Relaxed structures: R-3m RbHoSe2(0001) on R-3c Al2O3(0001)

4 cells of RbHoSe2(0001) on 3 of Al2O3(0001), with [11-20] along [10-10]; the film is strained by −1.5% and −1.5% in the plane and +0.7% along its normal. The learned potential PET-MAD placed the film on the substrate, for up to three pairs of terminations. DFT then relaxed up to 6 Å on each side of the interface, with the rest of the substrate held and the rest of the film rigid, and the same atoms of each slab alone.

The interface (48 Al, 12 Ho, 72 O, 12 Rb and 24 Se atoms), relaxed in r2SCAN+rVV10:
168
Lattice="0 8.2256 0 -7.1236 -4.1128 0 0 0 56" pbc="T T F"
Al -2.374 -1.37 7.522
Al -4.748 2.742 7.522
Al 0.001 2.742 7.522
O -6.32 -2.845 7.715
O -4.053 -1.332 7.715
O -6.249 0.062 7.715
O -1.5 0.062 7.715
O -3.945 1.268 7.715
O -6.427 2.781 7.715
O -1.678 2.781 7.715
O -3.874 4.175 7.715
O -1.571 5.381 7.715
Al -2.374 1.37 8.598
Al -4.749 5.483 8.598
Al 0 5.483 8.598
Al -4.749 0 8.861
Al 0 0 8.861
Al -2.374 4.112 8.861
O -5.489 -1.463 9.861
O -3.112 0.089 9.862
O -5.646 1.371 9.863
O -0.896 1.371 9.863
O -3.115 2.649 9.861
O -5.486 4.202 9.862
O -0.737 4.202 9.862
O -3.271 5.484 9.863
O -0.74 6.762 9.861
Al -4.749 2.741 10.736
Al 0 2.741 10.736
Al -2.374 6.854 10.736
Al -4.749 -2.742 11.193
Al -2.375 1.371 11.193
Al 0 5.484 11.193
O -6.396 -2.631 12.039
O -3.829 -1.371 12.039
O -6.396 -0.111 12.039
O -1.647 -0.111 12.039
O -4.022 1.482 12.039
O -6.203 2.742 12.039
O -1.454 2.742 12.039
O -4.022 4.001 12.039
O -1.647 5.595 12.039
Al -4.749 0 12.877
Al 0 0 12.877
Al -2.374 4.113 12.877
Al -2.374 -1.371 13.36
Al -4.749 2.742 13.36
Al 0 2.742 13.36
O -5.476 -1.259 14.198
O -3.295 0 14.198
O -5.476 1.26 14.198
O -0.727 1.259 14.198
O -3.102 2.853 14.198
O -5.669 4.113 14.198
O -0.92 4.113 14.198
O -3.102 5.372 14.198
O -0.727 6.966 14.198
Al -4.749 -2.742 15.036
Al -2.374 1.371 15.036
Al 0 5.484 15.036
Al -4.749 0 15.518
Al 0 0 15.518
Al -2.374 4.113 15.518
O -6.203 -2.742 16.356
O -4.022 -1.482 16.356
O -6.396 0.111 16.356
O -1.647 0.111 16.356
O -3.829 1.371 16.356
O -6.396 2.63 16.356
O -1.647 2.631 16.356
O -4.022 4.224 16.356
O -1.454 5.484 16.356
Al -2.374 -1.371 17.195
Al -4.749 2.742 17.195
Al 0 2.742 17.195
Al -4.749 -2.742 17.677
Al -2.374 1.371 17.677
Al 0 5.484 17.677
O -5.669 -1.371 18.515
O -3.102 -0.111 18.515
O -5.476 1.482 18.515
O -0.727 1.482 18.515
O -3.295 2.742 18.515
O -5.476 4.001 18.515
O -0.727 4.001 18.515
O -3.102 5.595 18.515
O -0.92 6.855 18.515
Al -4.761 0.026 19.382
Al -7.096 4.113 19.381
Al -2.391 4.089 19.372
Al -2.372 6.854 19.71
Al -4.754 2.742 19.849
Al -7.119 -1.371 19.86
O -6.391 -2.861 20.69
O -6.197 0.006 20.691
O -1.529 -0.05 20.744
O -4.015 1.277 20.685
O -6.394 2.839 20.689
O -1.659 2.851 20.686
O -3.844 4.106 20.686
O -1.648 5.466 20.745
O -3.926 -1.304 20.75
Al -7.09 1.376 21.748
Al -2.393 1.404 21.725
Al -4.768 5.45 21.754
Al -4.77 0.018 22.014
Al -7.106 4.118 22.007
Al -2.378 4.08 21.985
Al -2.392 -1.375 22.263
O -5.468 -1.414 22.833
O -3.16 0.09 22.782
O -0.841 1.368 22.822
O -0.775 4.164 22.824
O -3.234 5.431 22.79
O -0.743 6.816 22.816
O -5.614 1.334 22.888
O -3.095 2.706 22.912
O -5.551 4.19 22.888
Al -4.76 2.745 23.291
Al -7.085 -1.366 23.376
Rb -1.964 0.504 25.191
Rb -1.891 5.145 25.19
Se -0.54 2.819 26.948
Se -4.283 0.784 27.208
Se -4.259 4.894 27.21
Se -0.597 6.949 27.348
Ho -3.06 2.833 28.703
Ho -6.559 -3.332 28.774
Ho -3.048 -1.279 28.797
Ho -6.567 0.77 28.781
Se -1.836 0.817 30.315
Se -5.376 2.83 30.341
Se -1.84 4.848 30.315
Se -5.413 -1.281 30.363
Rb -4.206 0.776 32.746
Rb -0.644 2.833 32.746
Rb -4.206 4.889 32.746
Rb -0.644 6.946 32.746
Se -6.582 -3.336 35.141
Se -3.02 -1.28 35.141
Se -6.582 0.777 35.141
Se -3.02 2.833 35.141
Ho -5.393 -1.28 36.722
Ho -1.831 0.777 36.722
Ho -5.393 2.833 36.722
Ho -1.831 4.889 36.722
Se -4.207 0.776 38.303
Se -0.645 2.832 38.303
Se -4.207 4.889 38.303
Se -0.645 6.945 38.303
Rb -6.581 -3.336 40.697
Rb -3.019 -1.28 40.697
Rb -6.581 0.776 40.697
Rb -3.019 2.833 40.697
Se -5.394 -1.28 43.092
Se -1.832 0.777 43.092
Se -5.394 2.833 43.092
Se -1.832 4.889 43.092
Ho -4.223 0.773 44.697
Ho -0.628 2.83 44.698
Ho -4.223 4.886 44.697
Ho -0.628 6.943 44.698
Se -6.561 -3.337 46.293
Se -3.034 -1.282 46.287
Se -6.561 0.775 46.293
Se -3.034 2.83 46.287
Rb -1.824 0.771 48.425
Rb -1.824 4.883 48.425

The strained slab of R-3m RbHoSe2(0001) alone (12 Ho, 12 Rb and 24 Se atoms), relaxed in r2SCAN+rVV10:
48
Lattice="0 8.2256 0 -7.1236 -4.1128 0 0 0 38.4" pbc="T T F"
Rb -1.839 0.768 7.596
Rb -1.839 4.881 7.596
Se -4.232 0.77 9.66
Se -0.625 2.825 9.672
Se -4.232 4.883 9.66
Se -0.625 6.938 9.672
Ho -6.563 -3.345 11.246
Ho -3.045 -1.288 11.237
Ho -6.563 0.768 11.246
Ho -3.045 2.825 11.237
Se -5.403 -1.289 12.822
Se -1.832 0.768 12.804
Se -5.403 2.823 12.822
Se -1.832 4.88 12.804
Rb -4.209 0.768 15.222
Rb -0.647 2.824 15.222
Rb -4.209 4.881 15.222
Rb -0.647 6.937 15.222
Se -6.584 -3.345 17.617
Se -3.022 -1.288 17.617
Se -6.584 0.768 17.617
Se -3.022 2.824 17.617
Ho -5.396 -1.288 19.198
Ho -1.834 0.768 19.198
Ho -5.396 2.825 19.198
Ho -1.834 4.881 19.198
Se -4.21 0.767 20.779
Se -0.648 2.824 20.779
Se -4.21 4.88 20.779
Se -0.648 6.937 20.779
Rb -6.584 -3.345 23.173
Rb -3.022 -1.288 23.173
Rb -6.584 0.768 23.173
Rb -3.022 2.824 23.173
Se -5.397 -1.288 25.568
Se -1.835 0.768 25.568
Se -5.397 2.825 25.568
Se -1.835 4.881 25.568
Ho -4.226 0.764 27.173
Ho -0.631 2.822 27.174
Ho -4.226 4.877 27.173
Ho -0.631 6.935 27.174
Se -6.564 -3.346 28.769
Se -3.037 -1.291 28.763
Se -6.564 0.767 28.769
Se -3.037 2.822 28.763
Rb -1.827 0.762 30.901
Rb -1.827 4.875 30.901
